Relaxed structures: Fm-3m Ag(100) on P4/mmm TiAl(110)

2 cells of Ag(100) on 1 of TiAl(110), with [010] along [1-10]; the film is strained by −0.5% and −2.8% in the plane and +2.3% along its normal. The learned potential PET-MAD placed the film on the substrate, for up to three pairs of terminations. DFT then relaxed up to 6 Å on each side of the interface, with the rest of the substrate held and the rest of the film rigid, and the same atoms of each slab alone.

The interface (Ag12Al6Ti6), relaxed in r2SCAN+rVV10:
24
Lattice="3.9686 0 0 0 4.0613 0 0 0 35.84" pbc="T T F"
Al 3.966 2.028 6.785
Ti 1.981 4.061 6.783
Al 1.984 2.029 8.716
Ti 0.001 4.059 8.753
Ti 1.984 0 10.721
Al 3.968 2.03 10.717
Ti 0.001 0 12.685
Al 1.985 2.031 12.698
Ti 1.987 0.001 14.643
Al 0.002 2.031 14.69
Ti 0.004 0.002 16.611
Al 1.988 2.032 16.647
Ag 0.006 2.035 18.634
Ag 1.99 0.005 18.656
Ag 0.009 0.008 20.742
Ag 1.993 2.039 20.768
Ag 1.995 0.012 22.826
Ag 0.011 2.042 22.824
Ag 0.012 0.012 24.906
Ag 1.996 2.043 24.906
Ag 1.991 0.009 27.002
Ag 0.007 2.039 27.002
Ag 0.006 0.01 29.06
Ag 1.991 2.041 29.06

The strained slab of Fm-3m Ag(100) alone (Ag12), relaxed in r2SCAN+rVV10:
12
Lattice="3.9686 0 0 0 4.0613 0 0 0 24" pbc="T T F"
Ag 1.997 0.019 6.801
Ag 0.012 2.05 6.801
Ag 0.013 0.019 8.86
Ag 1.997 2.049 8.861
Ag 2 0.018 10.956
Ag 0.016 2.049 10.956
Ag 0.017 0.019 13.045
Ag 2.001 2.05 13.045
Ag 1.996 0.015 15.141
Ag 0.012 2.046 15.141
Ag 0.011 0.016 17.199
Ag 1.996 2.047 17.199
